Relaxed crystal structures

CaZnSb (P63/mmc), relaxed in r2SCAN:
{"group": "P6_3/mmc", "cell": {"a": 4.476, "c": 17.093}, "sites": [["Ca", "2a", 0, 0, 0], ["Ca", "2b", 0, 0, 0.25], ["Zn", "4f", "1/3", "2/3", 0.1711], ["Sb", "4f", "1/3", "2/3", 0.6157]]}

NiOsSb4 (P21/c), relaxed in r2SCAN:
{"group": "P2_1/c", "cell": {"a": 6.697, "b": 6.561, "c": 6.69, "beta": 117.42}, "sites": [["Os", "2a", 0, 0, 0], ["Ni", "2d", 0.5, 0, 0.5], ["Sb", "4e", 0.0968, 0.361, 0.9028], ["Sb", "4e", 0.5947, 0.3615, 0.3965]]}

IrSb2 (P21/c), relaxed in r2SCAN:
{"group": "P2_1/c", "cell": {"a": 7.502, "b": 5.671, "c": 7.534, "beta": 122.66}, "sites": [["Ir", "4e", 0.229, 0.0032, 0.2222], ["Sb", "4e", 0.434, 0.2098, 0.0614], ["Sb", "4e", 0.0709, 0.8172, 0.4259]]}

RuPtSb4 (Pc), no spin, relaxed in r2SCAN:
{"group": "Pc", "cell": {"a": 6.697, "b": 6.624, "c": 6.768, "beta": 115.08}, "sites": [["Ru", "2a", 0.2286, 0.7505, 0.21], ["Pt", "2a", 0.7708, 0.7486, 0.7886], ["Sb", "2a", 0.1681, 0.3923, 0.3319], ["Sb", "2a", 0.8566, 0.1177, 0.6862], ["Sb", "2a", 0.343, 0.8879, 0.62], ["Sb", "2a", 0.6425, 0.6195, 0.3721]]}

PtGeSb (P21/c), relaxed in r2SCAN:
{"group": "P2_1/c", "cell": {"a": 6.505, "b": 6.457, "c": 6.553, "beta": 116.22}, "sites": [["Pt", "4e", 0.2209, 0.992, 0.2126], ["Ge", "4e", 0.1541, 0.6397, 0.3282], ["Sb", "4e", 0.3388, 0.1243, 0.6405]]}

PtSiSb (P21/c), relaxed in r2SCAN:
{"group": "P2_1/c", "cell": {"a": 6.413, "b": 6.357, "c": 6.422, "beta": 115.39}, "sites": [["Pt", "4e", 0.2119, 0.9841, 0.211], ["Si", "4e", 0.1509, 0.6398, 0.3311], ["Sb", "4e", 0.3385, 0.1217, 0.6474]]}
